Relaxed surfaces of CuScO2 (R-3m)

Miller indices refer to the conventional cell with roughly a = 3.2 Å, c = 17.1 Å. A slab's termination, or an adsorbate's site, needn't be the most stable one. Unless it was free, the lattice is the bulk crystal's, which may come from another functional.

A (01-12) slab (6 Cu, 12 O and 6 Sc atoms), relaxed in r2SCAN:
24
Lattice="3.2229 0 0 0 5.9817 0 0 0 29.3029" pbc="T T F"
O 0 2.53 7.593
Sc 1.611 1.468 8.158
Cu 0 4.248 8.164
O 0 0.044 8.565
O 1.611 1.62 10.18
Sc 0 0.305 10.659
Cu 1.611 3.358 10.723
O 1.611 5.09 11.268
O 0 0.782 12.746
Cu 0 2.522 13.299
Sc 1.611 5.536 13.344
O 0 4.252 13.882
O 1.611 5.879 15.421
Cu 1.611 1.628 16.004
Sc 0 4.596 15.959
O 1.611 3.368 16.556
O 0 5.041 18.034
Cu 0 0.791 18.579
Sc 1.611 3.844 18.644
O 0 2.529 19.123
O 1.611 4.105 20.738
Sc 0 2.682 21.145
Cu 1.611 5.883 21.139
O 1.611 1.62 21.71

A (01-12) slab (8 Cu, 16 O and 8 Sc atoms), relaxed in r2SCAN with the first 8 atoms held:
32
Lattice="3.2229 0 0 0 5.9817 0 0 0 34.6081" pbc="T T F"
O 1.611 5.881 15.408
Cu 1.611 1.641 15.978
Sc 0 4.631 15.978
O 1.611 3.382 16.548
O 0 5.013 18.061
Cu 0 0.772 18.63
Sc 1.611 3.763 18.63
O 0 2.513 19.2
O 0 2.524 7.594
Sc 1.611 1.461 8.159
Cu 0 4.243 8.165
O 0 0.04 8.565
O 1.611 1.615 10.181
Sc 0 0.304 10.66
Cu 1.611 3.354 10.716
O 1.611 5.085 11.262
O 0 0.767 12.751
Cu 0 2.505 13.316
Sc 1.611 5.508 13.338
O 0 4.237 13.896
O 1.611 4.157 20.712
Sc 0 2.886 21.271
Cu 1.611 5.89 21.292
O 1.611 1.646 21.857
O 0 3.31 23.346
Sc 1.611 2.109 23.948
Cu 0 5.041 23.892
O 0 0.798 24.427
O 1.611 2.373 26.043
Sc 0 0.952 26.449
Cu 1.611 4.152 26.443
O 1.611 5.87 27.014
